Relaxed structures from a DFT study of an adlayer of Cp on Co/Si-terminated CoSi2(110)

They can include metastable forms and reference structures, such as a clean host or a free molecule. Learned potentials proposed many of the starting structures, and made any amorphous part.

A slab (C20Co40H20Si80), relaxed in rev-vdW-DF2 with the first 72 atoms held:
160
Lattice="13.1029 0 0 -4.3676 12.3535 0 0 0 25" pbc="T T F"
Co 0 0 6
Co 6.551 0 6
Si 2.184 0.772 6
Si 8.735 0.772 6
Si 0 2.316 6
Si 6.551 2.316 6
Co 2.184 3.088 6
Co 8.735 3.088 6
Si 4.368 3.861 6
Si 10.919 3.861 6
Si 2.184 5.405 6
Si 8.735 5.405 6
Co -2.184 6.177 6
Co 4.368 6.177 6
Si 0 6.949 6
Si 6.551 6.949 6
Si -2.184 8.493 6
Si 4.368 8.493 6
Co 0 9.265 6
Co 6.552 9.265 6
Si 2.184 10.037 6
Si 8.735 10.037 6
Si 0 11.581 6
Si 6.551 11.581 6
Co 3.276 0 7.891
Co 9.827 0 7.891
Si 5.46 0.772 7.891
Si 12.011 0.772 7.891
Si 3.276 2.316 7.891
Si 9.827 2.316 7.891
Co -1.092 3.088 7.891
Co 5.459 3.088 7.891
Si 1.092 3.861 7.891
Si 7.643 3.861 7.891
Si -1.092 5.405 7.891
Si 5.46 5.405 7.891
Co 1.092 6.177 7.891
Co 7.643 6.177 7.891
Si 3.276 6.949 7.891
Si 9.827 6.949 7.891
Si 1.092 8.493 7.891
Si 7.643 8.493 7.891
Co -3.276 9.265 7.891
Co 3.276 9.265 7.891
Si -1.092 10.037 7.891
Si 5.46 10.037 7.891
Si -3.276 11.581 7.891
Si 3.276 11.581 7.891
Co 0 0 9.783
Co 6.551 0 9.783
Si 2.184 0.772 9.783
Si 8.735 0.772 9.783
Si 0 2.316 9.783
Si 6.551 2.316 9.783
Co 2.184 3.088 9.783
Co 8.735 3.088 9.783
Si 4.368 3.861 9.783
Si 10.919 3.861 9.783
Si 2.184 5.405 9.783
Si 8.735 5.405 9.783
Co -2.184 6.177 9.783
Co 4.368 6.177 9.783
Si 0 6.949 9.783
Si 6.551 6.949 9.783
Si -2.184 8.493 9.783
Si 4.368 8.493 9.783
Co 0 9.265 9.783
Co 6.552 9.265 9.783
Si 2.184 10.037 9.783
Si 8.735 10.037 9.783
Si 0 11.581 9.783
Si 6.551 11.581 9.783
Si 3.208 7.064 11.439
Si 3.326 2.229 11.454
Si 5.476 0.749 11.637
Co 3.26 9.296 11.596
Co 9.813 0.027 11.7
Si 12.023 0.806 11.663
Si 9.776 2.34 11.7
Si 1.156 3.823 11.718
Si 7.599 3.877 11.655
Si -1.043 5.412 11.655
Si 5.391 5.465 11.724
Si 9.87 6.925 11.679
Si 1.074 8.56 11.676
Co 9.822 9.235 11.707
Si -1.096 9.993 11.681
Si 5.433 10.02 11.659
Si -3.308 11.585 11.709
Si 3.253 11.608 11.719
Co -1.089 12.32 11.699
Co -1.09 3.11 11.772
Co 5.38 3.114 11.805
Co 1.167 6.167 11.805
Co 7.629 6.179 11.772
Si 7.586 8.495 11.753
Co 3.9 6.408 13.339
Si 6.547 2.188 13.434
Co 2.639 2.883 13.366
Si 0.086 11.53 13.375
Si 6.614 11.558 13.361
Si 2.098 0.721 13.538
Si 8.668 0.814 13.529
Si 0.278 2.365 13.547
Si 0.057 7.108 13.471
Si -2.124 8.412 13.486
Si 2.255 9.991 13.492
Si 8.748 9.986 13.504
Co 8.54 3.163 13.649
Si 10.743 3.766 13.557
Si 8.919 5.529 13.554
Co -1.97 6.128 13.65
Si 6.238 6.97 13.556
Co 8.693 12.34 13.635
Si 4.495 4.195 13.731
Si 2.058 5.084 13.722
Si 4.306 8.607 13.651
Co 0.018 9.328 13.689
Co 6.491 9.343 13.656
Co 2.131 12.317 13.66
C -0.004 3.432 15.148
C 5.841 4.47 15.132
C 0.725 4.829 15.146
C 6.561 5.874 15.14
C 6.966 3.414 15.169
C -0.398 5.885 15.187
C 11.593 3.726 15.29
C 8.066 5.582 15.28
C 6.449 10.733 15.342
C -0.355 10.86 15.309
C 7.338 12.001 15.324
C 8.244 4.083 15.421
C -1.68 5.224 15.431
C 0.597 12.06 15.38
C 7.318 9.588 15.54
C 8.741 10.076 15.505
H -1.422 11.018 15.484
H 4.535 0.69 15.59
C 8.708 11.575 15.558
H 11.293 0.57 15.739
H 6.784 2.551 15.83
H 5.444 10.808 15.762
H -0.214 6.742 15.853
C 0.367 9.735 15.884
H 0.364 2.832 15.999
H 8.578 6.194 16.036
H 6.191 6.457 16.002
C 1.787 11.557 16.047
H 11.082 3.119 16.051
H 5.277 4.362 16.077
H 1.298 4.933 16.085
H 7.037 8.717 16.135
H 9.498 9.536 16.08
H 8.94 3.684 16.166
H 10.728 5.627 16.175
H -3.704 12.14 16.187
H -0.124 8.843 16.274
C 1.625 10.208 16.357
H 2.627 12.177 16.356
H 2.371 9.586 16.851

A slab (C20Co40H20Si80), relaxed in rev-vdW-DF2 with the first 72 atoms held:
160
Lattice="13.1029 0 0 -4.3676 12.3535 0 0 0 25" pbc="T T F"
Co 0 0 6
Co 6.551 0 6
Si 2.184 0.772 6
Si 8.735 0.772 6
Si 0 2.316 6
Si 6.551 2.316 6
Co 2.184 3.088 6
Co 8.735 3.088 6
Si 4.368 3.861 6
Si 10.919 3.861 6
Si 2.184 5.405 6
Si 8.735 5.405 6
Co -2.184 6.177 6
Co 4.368 6.177 6
Si 0 6.949 6
Si 6.551 6.949 6
Si -2.184 8.493 6
Si 4.368 8.493 6
Co 0 9.265 6
Co 6.552 9.265 6
Si 2.184 10.037 6
Si 8.735 10.037 6
Si 0 11.581 6
Si 6.551 11.581 6
Co 3.276 0 7.891
Co 9.827 0 7.891
Si 5.46 0.772 7.891
Si 12.011 0.772 7.891
Si 3.276 2.316 7.891
Si 9.827 2.316 7.891
Co -1.092 3.088 7.891
Co 5.459 3.088 7.891
Si 1.092 3.861 7.891
Si 7.643 3.861 7.891
Si -1.092 5.405 7.891
Si 5.46 5.405 7.891
Co 1.092 6.177 7.891
Co 7.643 6.177 7.891
Si 3.276 6.949 7.891
Si 9.827 6.949 7.891
Si 1.092 8.493 7.891
Si 7.643 8.493 7.891
Co -3.276 9.265 7.891
Co 3.276 9.265 7.891
Si -1.092 10.037 7.891
Si 5.46 10.037 7.891
Si -3.276 11.581 7.891
Si 3.276 11.581 7.891
Co 0 0 9.783
Co 6.551 0 9.783
Si 2.184 0.772 9.783
Si 8.735 0.772 9.783
Si 0 2.316 9.783
Si 6.551 2.316 9.783
Co 2.184 3.088 9.783
Co 8.735 3.088 9.783
Si 4.368 3.861 9.783
Si 10.919 3.861 9.783
Si 2.184 5.405 9.783
Si 8.735 5.405 9.783
Co -2.184 6.177 9.783
Co 4.368 6.177 9.783
Si 0 6.949 9.783
Si 6.551 6.949 9.783
Si -2.184 8.493 9.783
Si 4.368 8.493 9.783
Co 0 9.265 9.783
Co 6.552 9.265 9.783
Si 2.184 10.037 9.783
Si 8.735 10.037 9.783
Si 0 11.581 9.783
Si 6.551 11.581 9.783
Si 3.344 2.238 11.432
Si 3.209 7.034 11.456
Si 5.466 0.75 11.625
Si -1.022 5.407 11.639
Si 9.797 6.962 11.607
Co 9.818 0.017 11.681
Si 12.025 0.806 11.67
Si 9.799 2.345 11.713
Si 1.188 3.798 11.737
Si 7.621 3.867 11.68
Si 5.395 5.442 11.709
Co 7.594 6.175 11.734
Si 1.04 8.509 11.718
Co 3.257 9.288 11.681
Co 9.819 9.268 11.699
Si -1.1 10.019 11.654
Si 5.448 10.027 11.658
Si -3.315 11.608 11.726
Si 3.257 11.621 11.716
Co -1.11 12.343 11.675
Co -1.066 3.109 11.794
Co 5.403 3.108 11.792
Si 7.599 8.492 11.75
Co 1.171 6.146 11.858
Co 3.966 6.372 13.339
Si 6.567 2.183 13.427
Co 2.697 2.801 13.369
Co -2.087 6.155 13.433
Si -2.071 8.388 13.41
Si 0.015 11.572 13.396
Si 6.594 11.569 13.385
Si 8.686 0.788 13.534
Si 8.885 5.467 13.482
Si 6.3 6.94 13.541
Si 4.412 8.535 13.534
Si 2.221 10.004 13.498
Si 8.761 9.993 13.502
Si 2.109 0.656 13.611
Si 0.316 2.37 13.585
Si 10.78 3.81 13.588
Co 2.106 12.323 13.635
Co 8.577 3.105 13.669
Si 4.539 4.156 13.724
Si 2.165 5.018 13.714
Si 0.073 7.054 13.653
Co 6.514 9.339 13.668
Co -0.006 9.358 13.673
Co 8.675 12.345 13.655
C 5.881 4.446 15.129
C 6.602 5.851 15.135
C 7.007 3.389 15.185
C 0.088 3.482 15.177
C 0.979 4.783 15.223
C -1.39 5.47 15.234
C 8.107 5.55 15.246
C -1.374 3.946 15.269
C 0.033 5.994 15.306
C 8.283 4.06 15.431
C -0.065 10.73 15.369
C 6.485 10.702 15.363
C 0.848 11.978 15.37
C 7.361 11.982 15.35
C 7.37 9.562 15.531
C 2.215 10.027 15.511
C 8.792 10.068 15.485
C 0.787 9.565 15.556
C 2.207 11.523 15.561
C 8.736 11.568 15.568
H 11.31 0.54 15.784
H 4.822 0.556 15.782
H 6.818 2.531 15.849
H -1.053 10.812 15.825
H 5.497 10.762 15.821
H 11.001 5.943 15.929
H 0.344 2.837 16.035
H 8.655 6.188 15.954
H 6.241 6.433 16.001
H 11.19 3.501 16.122
H 5.309 4.346 16.07
H 1.631 4.745 16.112
H 7.107 8.687 16.129
H 2.97 9.47 16.072
H 9.559 9.531 16.051
H 2.957 12.083 16.121
H 8.979 3.674 16.183
H 0.219 6.617 16.2
H 0.498 8.716 16.178
H -3.678 12.132 16.199

A slab (C20Co40H20Si80), relaxed in rev-vdW-DF2 with the first 72 atoms held:
160
Lattice="13.1029 0 0 -4.3676 12.3535 0 0 0 25" pbc="T T F"
Co 0 0 6
Co 6.551 0 6
Si 2.184 0.772 6
Si 8.735 0.772 6
Si 0 2.316 6
Si 6.551 2.316 6
Co 2.184 3.088 6
Co 8.735 3.088 6
Si 4.368 3.861 6
Si 10.919 3.861 6
Si 2.184 5.405 6
Si 8.735 5.405 6
Co -2.184 6.177 6
Co 4.368 6.177 6
Si 0 6.949 6
Si 6.551 6.949 6
Si -2.184 8.493 6
Si 4.368 8.493 6
Co 0 9.265 6
Co 6.552 9.265 6
Si 2.184 10.037 6
Si 8.735 10.037 6
Si 0 11.581 6
Si 6.551 11.581 6
Co 3.276 0 7.891
Co 9.827 0 7.891
Si 5.46 0.772 7.891
Si 12.011 0.772 7.891
Si 3.276 2.316 7.891
Si 9.827 2.316 7.891
Co -1.092 3.088 7.891
Co 5.459 3.088 7.891
Si 1.092 3.861 7.891
Si 7.643 3.861 7.891
Si -1.092 5.405 7.891
Si 5.46 5.405 7.891
Co 1.092 6.177 7.891
Co 7.643 6.177 7.891
Si 3.276 6.949 7.891
Si 9.827 6.949 7.891
Si 1.092 8.493 7.891
Si 7.643 8.493 7.891
Co -3.276 9.265 7.891
Co 3.276 9.265 7.891
Si -1.092 10.037 7.891
Si 5.46 10.037 7.891
Si -3.276 11.581 7.891
Si 3.276 11.581 7.891
Co 0 0 9.783
Co 6.551 0 9.783
Si 2.184 0.772 9.783
Si 8.735 0.772 9.783
Si 0 2.316 9.783
Si 6.551 2.316 9.783
Co 2.184 3.088 9.783
Co 8.735 3.088 9.783
Si 4.368 3.861 9.783
Si 10.919 3.861 9.783
Si 2.184 5.405 9.783
Si 8.735 5.405 9.783
Co -2.184 6.177 9.783
Co 4.368 6.177 9.783
Si 0 6.949 9.783
Si 6.551 6.949 9.783
Si -2.184 8.493 9.783
Si 4.368 8.493 9.783
Co 0 9.265 9.783
Co 6.552 9.265 9.783
Si 2.184 10.037 9.783
Si 8.735 10.037 9.783
Si 0 11.581 9.783
Si 6.551 11.581 9.783
Si 3.204 7.055 11.442
Si 3.326 2.225 11.45
Si 5.477 0.745 11.633
Si 7.598 3.878 11.649
Co 9.816 9.239 11.602
Co 3.272 9.289 11.602
Co 9.838 0.015 11.72
Si 12.054 0.792 11.701
Si 9.782 2.334 11.69
Si 1.151 3.823 11.713
Si -1.054 5.408 11.665
Si 5.384 5.463 11.727
Si 9.87 6.948 11.7
Si 1.072 8.565 11.681
Si -1.116 9.98 11.692
Si 5.453 10.003 11.689
Si -3.311 11.57 11.714
Si 3.262 11.599 11.708
Co -1.091 12.322 11.708
Co -1.087 3.096 11.769
Co 5.378 3.112 11.799
Co 1.154 6.174 11.817
Co 7.622 6.178 11.777
Si 7.599 8.501 11.753
Co 3.894 6.4 13.345
Si 6.54 2.19 13.428
Co 2.631 2.877 13.356
Si 0.097 11.531 13.371
Si 6.667 11.518 13.357
Si 8.656 0.828 13.489
Si 0.277 2.349 13.546
Si 10.737 3.78 13.543
Si 0.006 7.133 13.459
Si 8.792 9.945 13.5
Si 2.253 9.987 13.492
Si 2.106 0.707 13.554
Co 8.536 3.16 13.639
Si 8.903 5.534 13.558
Si 6.236 6.947 13.57
Si -2.235 8.494 13.584
Co 2.141 12.317 13.649
Si 4.487 4.189 13.73
Si 2.046 5.082 13.719
Co -1.994 6.143 13.652
Si 4.321 8.593 13.658
Co 0.002 9.341 13.68
Co 6.526 9.325 13.671
Co 8.722 12.3 13.682
C -0.017 3.428 15.141
C 5.833 4.447 15.138
C 0.708 4.829 15.135
C 6.96 3.393 15.163
C 6.551 5.849 15.153
C -0.416 5.885 15.181
C 11.581 3.723 15.278
C 8.057 5.562 15.289
C -0.363 10.872 15.309
C 6.227 10.914 15.334
C 7.122 12.153 15.325
C 8.239 4.063 15.418
C -1.694 5.219 15.424
C 0.595 12.065 15.378
H 11.033 0.78 15.488
H -1.435 11.03 15.461
H 5.152 11.026 15.493
H 4.541 0.7 15.585
H 6.783 2.526 15.819
H -0.23 6.739 15.85
C 0.348 9.744 15.885
C 7.013 9.858 15.944
H 0.349 2.837 15.999
H 11.067 3.114 16.035
H 8.569 6.174 16.043
H 6.182 6.431 16.016
C 1.784 11.555 16.043
C 8.365 11.742 15.958
H 5.269 4.329 16.082
H 1.279 4.935 16.075
H 8.934 3.659 16.162
H 10.708 5.622 16.163
H 0.4 0.074 16.306
H -0.148 8.854 16.267
H 6.608 8.906 16.283
C 8.262 10.388 16.333
C 1.613 10.206 16.352
H 2.629 12.168 16.35
H 2.356 9.579 16.844
H 9.051 9.817 16.823

A slab (C25Co40H25Si80), relaxed in rev-vdW-DF2 with the first 72 atoms held:
170
Lattice="13.1029 0 0 -4.3676 12.3535 0 0 0 25" pbc="T T F"
Co 0 0 6
Co 6.551 0 6
Si 2.184 0.772 6
Si 8.735 0.772 6
Si 0 2.316 6
Si 6.551 2.316 6
Co 2.184 3.088 6
Co 8.735 3.088 6
Si 4.368 3.861 6
Si 10.919 3.861 6
Si 2.184 5.405 6
Si 8.735 5.405 6
Co -2.184 6.177 6
Co 4.368 6.177 6
Si 0 6.949 6
Si 6.551 6.949 6
Si -2.184 8.493 6
Si 4.368 8.493 6
Co 0 9.265 6
Co 6.552 9.265 6
Si 2.184 10.037 6
Si 8.735 10.037 6
Si 0 11.581 6
Si 6.551 11.581 6
Co 3.276 0 7.891
Co 9.827 0 7.891
Si 5.46 0.772 7.891
Si 12.011 0.772 7.891
Si 3.276 2.316 7.891
Si 9.827 2.316 7.891
Co -1.092 3.088 7.891
Co 5.459 3.088 7.891
Si 1.092 3.861 7.891
Si 7.643 3.861 7.891
Si -1.092 5.405 7.891
Si 5.46 5.405 7.891
Co 1.092 6.177 7.891
Co 7.643 6.177 7.891
Si 3.276 6.949 7.891
Si 9.827 6.949 7.891
Si 1.092 8.493 7.891
Si 7.643 8.493 7.891
Co -3.276 9.265 7.891
Co 3.276 9.265 7.891
Si -1.092 10.037 7.891
Si 5.46 10.037 7.891
Si -3.276 11.581 7.891
Si 3.276 11.581 7.891
Co 0 0 9.783
Co 6.551 0 9.783
Si 2.184 0.772 9.783
Si 8.735 0.772 9.783
Si 0 2.316 9.783
Si 6.551 2.316 9.783
Co 2.184 3.088 9.783
Co 8.735 3.088 9.783
Si 4.368 3.861 9.783
Si 10.919 3.861 9.783
Si 2.184 5.405 9.783
Si 8.735 5.405 9.783
Co -2.184 6.177 9.783
Co 4.368 6.177 9.783
Si 0 6.949 9.783
Si 6.551 6.949 9.783
Si -2.184 8.493 9.783
Si 4.368 8.493 9.783
Co 0 9.265 9.783
Co 6.552 9.265 9.783
Si 2.184 10.037 9.783
Si 8.735 10.037 9.783
Si 0 11.581 9.783
Si 6.551 11.581 9.783
Si 5.429 0.822 11.508
Si 1.119 8.441 11.506
Si 3.29 2.327 11.632
Si 7.638 3.843 11.632
Si 1.065 3.884 11.634
Si 5.477 5.38 11.634
Si 3.258 6.928 11.645
Si 9.819 6.979 11.616
Si 5.412 10.062 11.642
Si -3.228 11.559 11.642
Co 9.798 0.006 11.749
Si 12.051 0.769 11.675
Si 9.825 2.313 11.679
Co -1.089 3.086 11.676
Si -1.142 5.427 11.71
Co 7.624 6.2 11.652
Si 7.612 8.519 11.683
Si -0.989 9.952 11.729
Si 3.186 11.663 11.726
Co 5.461 3.074 11.8
Co 1.067 6.193 11.804
Co -3.228 9.259 11.781
Co 3.176 9.33 11.807
Co -0.992 12.273 11.8
Si 8.763 5.345 13.286
Si 2.175 0.87 13.384
Co 2.117 3.066 13.408
Co 4.458 6.187 13.423
Si 4.41 8.394 13.37
Co 5.988 0.25 13.524
Si 8.48 0.793 13.531
Si 0.021 2.237 13.506
Co 8.848 3.155 13.549
Si 11.003 3.854 13.514
Si 6.536 7.043 13.49
Co 0.575 8.969 13.54
Si 8.575 9.931 13.538
Si 6.736 11.699 13.514
Si 6.718 2.448 13.598
Si 4.26 3.876 13.62
Si 2.32 5.357 13.562
Co 10.751 6.205 13.594
Si -1.86 8.52 13.574
Co 6.388 9.37 13.621
Co -4.184 12.266 13.622
Si -0.181 6.754 13.653
Si 2.348 10.424 13.709
Si -0.143 11.175 13.716
C 4.845 9.632 15.125
C 3.717 10.686 15.092
C -1.499 10.965 15.117
C -2.623 12.024 15.132
C 4.432 12.086 15.115
C 8.585 4.522 15.234
C 9.338 5.867 15.233
C -2.216 9.572 15.15
C 9.387 9.858 15.277
C 5.932 11.8 15.251
C 6.083 2.558 15.375
C 1.873 5.82 15.42
C 0.578 6.629 15.385
C 6.116 10.305 15.388
C -3.9 11.354 15.394
C 5.601 1.102 15.488
C 4.82 3.417 15.484
C 9.568 3.474 15.466
C 10.929 4.125 15.52
C 10.72 5.6 15.549
C 1.01 8.103 15.485
H 7.572 4.514 15.632
H 8.814 6.76 15.584
H 1.915 0.541 15.779
H 4.676 8.763 15.772
H 1.77 4.855 15.942
H 10.824 0.073 15.983
H 8.436 0.311 15.984
H 6.312 0.414 15.97
H 4.978 4.387 15.98
H 0.296 8.763 16.003
H -1.857 8.992 16.02
H 8.864 9.247 16.025
H 3.156 10.598 16.04
H 9.364 2.575 16.052
H 11.72 3.675 16.126
C 2.846 6.755 16.059
C 2.332 8.013 16.104
H 6.81 9.9 16.131
H -0.933 11.067 16.058
H 8.508 11.766 16.133
C 4.313 1.237 16.172
C 3.856 2.516 16.175
H 6.824 2.798 16.158
H -1.819 6.256 16.209
H -0.075 6.337 16.22
H 3.818 6.451 16.456
H 2.913 2.85 16.613
H 2.821 8.852 16.59
H 3.804 0.415 16.668

A slab (C25Co40H25Si80), relaxed in rev-vdW-DF2 with the first 72 atoms held:
170
Lattice="13.1029 0 0 -4.3676 12.3535 0 0 0 25" pbc="T T F"
Co 0 0 6
Co 6.551 0 6
Si 2.184 0.772 6
Si 8.735 0.772 6
Si 0 2.316 6
Si 6.551 2.316 6
Co 2.184 3.088 6
Co 8.735 3.088 6
Si 4.368 3.861 6
Si 10.919 3.861 6
Si 2.184 5.405 6
Si 8.735 5.405 6
Co -2.184 6.177 6
Co 4.368 6.177 6
Si 0 6.949 6
Si 6.551 6.949 6
Si -2.184 8.493 6
Si 4.368 8.493 6
Co 0 9.265 6
Co 6.552 9.265 6
Si 2.184 10.037 6
Si 8.735 10.037 6
Si 0 11.581 6
Si 6.551 11.581 6
Co 3.276 0 7.891
Co 9.827 0 7.891
Si 5.46 0.772 7.891
Si 12.011 0.772 7.891
Si 3.276 2.316 7.891
Si 9.827 2.316 7.891
Co -1.092 3.088 7.891
Co 5.459 3.088 7.891
Si 1.092 3.861 7.891
Si 7.643 3.861 7.891
Si -1.092 5.405 7.891
Si 5.46 5.405 7.891
Co 1.092 6.177 7.891
Co 7.643 6.177 7.891
Si 3.276 6.949 7.891
Si 9.827 6.949 7.891
Si 1.092 8.493 7.891
Si 7.643 8.493 7.891
Co -3.276 9.265 7.891
Co 3.276 9.265 7.891
Si -1.092 10.037 7.891
Si 5.46 10.037 7.891
Si -3.276 11.581 7.891
Si 3.276 11.581 7.891
Co 0 0 9.783
Co 6.551 0 9.783
Si 2.184 0.772 9.783
Si 8.735 0.772 9.783
Si 0 2.316 9.783
Si 6.551 2.316 9.783
Co 2.184 3.088 9.783
Co 8.735 3.088 9.783
Si 4.368 3.861 9.783
Si 10.919 3.861 9.783
Si 2.184 5.405 9.783
Si 8.735 5.405 9.783
Co -2.184 6.177 9.783
Co 4.368 6.177 9.783
Si 0 6.949 9.783
Si 6.551 6.949 9.783
Si -2.184 8.493 9.783
Si 4.368 8.493 9.783
Co 0 9.265 9.783
Co 6.552 9.265 9.783
Si 2.184 10.037 9.783
Si 8.735 10.037 9.783
Si 0 11.581 9.783
Si 6.551 11.581 9.783
Si 5.472 0.828 11.517
Si 1.104 8.438 11.507
Si 3.32 2.288 11.59
Si -1.109 5.416 11.628
Co 7.589 6.16 11.61
Si 3.257 6.969 11.607
Si 9.724 6.952 11.551
Si 5.421 10.068 11.631
Si -3.223 11.541 11.613
Si 12.04 0.763 11.675
Si 9.851 2.341 11.659
Co -1.069 3.098 11.741
Si 1.124 3.821 11.681
Si 7.726 3.858 11.716
Si 5.428 5.445 11.696
Si 7.584 8.476 11.69
Si -1.001 9.946 11.718
Si 3.208 11.671 11.696
Co 9.78 0.031 11.786
Co 5.489 3.085 11.835
Co 1.094 6.175 11.797
Co -3.227 9.242 11.791
Co 3.129 9.378 11.846
Co -0.927 12.236 11.845
Si 2.192 0.74 13.39
Si 0.165 2.193 13.395
Co 10.722 6.326 13.371
Si 4.398 8.483 13.371
Co 2.349 2.881 13.523
Si 4.326 4.064 13.509
Si 10.912 4.092 13.471
Si 2.211 5.189 13.5
Si 8.662 5.41 13.541
Co 4.218 6.352 13.547
Si 6.506 6.941 13.523
Si 8.572 9.887 13.538
Si 6.733 11.659 13.509
Si 8.372 0.756 13.574
Co 8.929 3.037 13.634
Si -0.207 6.756 13.579
Si -1.842 8.541 13.586
Co 0.753 8.904 13.633
Co 6.391 9.341 13.622
Co -4.185 12.223 13.614
Co 5.818 0.417 13.656
Si 6.754 2.603 13.672
Si 2.337 10.566 13.73
Si -0.132 11.083 13.747
H 10.885 1.74 14.999
C 3.668 2.367 15.132
C 2.833 6.863 15.113
C 4.808 9.607 15.121
C 3.705 10.701 15.127
C -2.618 11.982 15.135
C 4.443 12.068 15.149
C 10.458 2.711 15.241
C -2.23 9.534 15.179
C -1.501 10.905 15.161
C 4.505 1.123 15.299
C 4.683 3.517 15.293
C 1.77 5.749 15.261
C 2.05 8.135 15.278
C 9.371 9.822 15.28
C 5.939 11.752 15.258
C 6.065 2.915 15.441
C 0.404 6.418 15.365
C 6.1 10.254 15.385
C -3.909 11.32 15.39
C 11.322 3.904 15.457
C 0.687 7.89 15.515
C 5.852 1.433 15.572
H -0.698 3.795 15.573
H 4.066 0.271 15.797
H 1.906 0.493 15.797
H 3.663 6.784 15.844
H 4.631 8.748 15.785
H 2.522 8.972 15.773
H 2.842 2.407 15.869
C 9.21 2.966 15.873
H 8.489 0.278 16.039
H 1.993 5.012 16.046
H -1.903 8.933 16.044
H 8.84 9.206 16.017
H 6.47 12.342 16.015
H 8.482 2.208 16.137
H 4.41 4.262 16.054
H -0.292 5.989 16.087
H 0.064 8.542 16.13
H 6.769 9.84 16.147
H 3.164 10.607 16.088
H -0.965 11.01 16.124
H 8.513 11.738 16.139
H 6.496 0.794 16.18
H 6.731 3.4 16.156
C 10.535 4.797 16.296
C 9.298 4.248 16.522
H 10.851 5.786 16.623
H 8.483 4.729 17.063

A slab (C25Co40H25Si80), relaxed in rev-vdW-DF2 with the first 72 atoms held:
170
Lattice="13.1029 0 0 -4.3676 12.3535 0 0 0 25" pbc="T T F"
Co 0 0 6
Co 6.551 0 6
Si 2.184 0.772 6
Si 8.735 0.772 6
Si 0 2.316 6
Si 6.551 2.316 6
Co 2.184 3.088 6
Co 8.735 3.088 6
Si 4.368 3.861 6
Si 10.919 3.861 6
Si 2.184 5.405 6
Si 8.735 5.405 6
Co -2.184 6.177 6
Co 4.368 6.177 6
Si 0 6.949 6
Si 6.551 6.949 6
Si -2.184 8.493 6
Si 4.368 8.493 6
Co 0 9.265 6
Co 6.552 9.265 6
Si 2.184 10.037 6
Si 8.735 10.037 6
Si 0 11.581 6
Si 6.551 11.581 6
Co 3.276 0 7.891
Co 9.827 0 7.891
Si 5.46 0.772 7.891
Si 12.011 0.772 7.891
Si 3.276 2.316 7.891
Si 9.827 2.316 7.891
Co -1.092 3.088 7.891
Co 5.459 3.088 7.891
Si 1.092 3.861 7.891
Si 7.643 3.861 7.891
Si -1.092 5.405 7.891
Si 5.46 5.405 7.891
Co 1.092 6.177 7.891
Co 7.643 6.177 7.891
Si 3.276 6.949 7.891
Si 9.827 6.949 7.891
Si 1.092 8.493 7.891
Si 7.643 8.493 7.891
Co -3.276 9.265 7.891
Co 3.276 9.265 7.891
Si -1.092 10.037 7.891
Si 5.46 10.037 7.891
Si -3.276 11.581 7.891
Si 3.276 11.581 7.891
Co 0 0 9.783
Co 6.551 0 9.783
Si 2.184 0.772 9.783
Si 8.735 0.772 9.783
Si 0 2.316 9.783
Si 6.551 2.316 9.783
Co 2.184 3.088 9.783
Co 8.735 3.088 9.783
Si 4.368 3.861 9.783
Si 10.919 3.861 9.783
Si 2.184 5.405 9.783
Si 8.735 5.405 9.783
Co -2.184 6.177 9.783
Co 4.368 6.177 9.783
Si 0 6.949 9.783
Si 6.551 6.949 9.783
Si -2.184 8.493 9.783
Si 4.368 8.493 9.783
Co 0 9.265 9.783
Co 6.552 9.265 9.783
Si 2.184 10.037 9.783
Si 8.735 10.037 9.783
Si 0 11.581 9.783
Si 6.551 11.581 9.783
Si 1.123 8.428 11.499
Si 5.444 0.812 11.591
Si 3.308 2.329 11.635
Si 9.817 2.279 11.633
Si 7.679 3.899 11.631
Si -1.085 5.401 11.64
Si 5.486 5.407 11.62
Si 5.414 10.037 11.635
Si -3.23 11.553 11.641
Si 12.048 0.744 11.689
Co 5.474 3.114 11.7
Co 12.009 3.057 11.672
Si 1.076 3.864 11.656
Co 7.641 6.22 11.668
Si 3.274 6.916 11.651
Si 9.845 6.948 11.695
Si 7.604 8.519 11.674
Si -0.992 9.942 11.729
Si 3.199 11.645 11.721
Co 1.105 6.175 11.818
Co -3.237 9.254 11.755
Co 3.161 9.338 11.816
Co -0.993 12.272 11.793
Co 5.428 12.334 11.763
Si 10.826 3.887 13.31
Si 2.162 0.852 13.372
Si 6.701 2.372 13.373
Co 2.151 3.05 13.429
Co 4.459 6.153 13.44
Si 4.386 8.368 13.374
Si 8.528 0.746 13.539
Si 0.038 2.231 13.503
Si 8.633 5.417 13.467
Si 6.524 7.028 13.5
Si -1.911 8.449 13.541
Co 0.563 8.978 13.519
Si 8.555 9.911 13.519
Si 6.722 11.675 13.536
Co 8.763 3.101 13.566
Si 4.331 3.833 13.63
Si 2.329 5.332 13.639
Co 10.823 6.087 13.564
Si -0.149 6.78 13.616
Co 6.364 9.351 13.622
Co -4.198 12.242 13.622
Si 2.318 10.435 13.72
Si -0.16 11.169 13.714
Co 5.932 0.308 13.755
C -2.247 9.511 15.121
C 4.81 9.592 15.127
C 3.688 10.653 15.109
C -1.529 10.907 15.092
C -2.653 11.964 15.118
C 4.408 12.046 15.143
C 5.982 1.887 15.219
C 10.07 3.454 15.268
C 10.989 4.696 15.264
C 9.358 9.802 15.255
C 5.909 11.755 15.28
C 4.976 3.039 15.388
C 0.472 6.629 15.391
C 6.087 10.257 15.397
C -3.925 11.299 15.387
C 8.713 3.93 15.473
C 8.737 5.433 15.468
C 1.753 5.797 15.485
C 10.167 5.87 15.503
C 0.929 8.098 15.487
C 5.338 0.65 15.726
H 6.956 2.052 15.696
H 10.457 2.533 15.71
H -1.102 4.584 15.652
H 1.89 0.485 15.755
H 4.633 8.72 15.769
H 5.446 3.905 15.886
H 10.798 0.013 16.028
H 8.408 0.276 16.006
H 1.617 4.832 15.999
H 7.985 5.981 16.041
H 0.216 8.773 15.983
H -1.886 8.936 15.993
H 8.829 9.178 15.988
H -0.967 11.005 16.037
H 8 3.411 16.116
C 2.718 6.722 16.147
H 10.494 6.711 16.12
C 2.237 7.992 16.139
H 6.777 9.843 16.14
H 3.134 10.553 16.059
H 8.484 11.709 16.128
C 3.877 2.417 16.167
H -0.264 6.368 16.171
H 1.582 12.255 16.246
C 4.11 1.094 16.374
H 2.998 2.965 16.512
H 3.679 6.406 16.561
H 2.74 8.832 16.609
H 3.488 0.449 16.991
